Relaxed structures: V2CSn

In V2CSn, every V atom was replaced by Cr, Zr or Hf. Each began in the structure of V2CSn, and the atoms and the lattice relaxed within its symmetry.

V2CSn (P63/mmc), relaxed in PBEsol:
{"group": "P6_3/mmc", "cell": {"a": 3.067, "c": 12.883}, "sites": [["C", "2a", 0, 0, 0], ["Sn", "2c", "1/3", "2/3", 0.25], ["V", "4f", "1/3", "2/3", 0.5777]]}

Cr2CSn (P63/mmc), spin-polarized, relaxed in r2SCAN (doubtful):
{"group": "P6_3/mmc", "cell": {"a": 3.095, "c": 12.56}, "sites": [["C", "2a", 0, 0, 0], ["Cr", "4f", "1/3", "2/3", 0.5741], ["Sn", "2c", "1/3", "2/3", 0.25]]}

Cr2CSn (P63/mmc), spin-polarized, relaxed in HSE06 (doubtful):
{"group": "P6_3/mmc", "cell": {"a": 3.145, "c": 13.359}, "sites": [["C", "2a", 0, 0, 0], ["Cr", "4f", "1/3", "2/3", 0.5805], ["Sn", "2c", "1/3", "2/3", 0.25]]}

Cr2CSn (P63/mmc), held on the lattice of V2CSn, spin-polarized, relaxed in PBEsol:
{"group": "P6_3/mmc", "cell": {"a": 3.067, "c": 12.883}, "sites": [["C", "2a", 0, 0, 0], ["Cr", "4f", "1/3", "2/3", 0.5724], ["Sn", "2c", "1/3", "2/3", 0.25]]}

Cr2CSn (P63/mmc), held on the lattice of V2CSn, spin-polarized, relaxed in r2SCAN (doubtful):
{"group": "P6_3/mmc", "cell": {"a": 3.116, "c": 12.832}, "sites": [["C", "2a", 0, 0, 0], ["Cr", "4f", "1/3", "2/3", 0.5801], ["Sn", "2c", "1/3", "2/3", 0.25]]}
